Relaxed crystal structures

ZnTe (P63mc), relaxed in HSE06:
{"group": "P6_3mc", "cell": {"a": 4.34, "c": 7.127}, "sites": [["Zn", "2b", "1/3", "2/3", 0], ["Te", "2b", "1/3", "2/3", 0.3739]]}

ZnAs2 (P21/c), relaxed in HSE06:
{"group": "P2_1/c", "cell": {"a": 9.316, "b": 7.744, "c": 8.06, "beta": 102.5}, "sites": [["Zn", "4e", 0.0814, 0.2488, 0.3943], ["Zn", "4e", 0.3892, 0.5997, 0.2236], ["As", "4e", 0.0686, 0.7437, 0.893], ["As", "4e", 0.2372, 0.5146, 0.4346], ["As", "4e", 0.2435, 0.5097, 0.9348], ["As", "4e", 0.383, 0.5763, 0.7188]]}
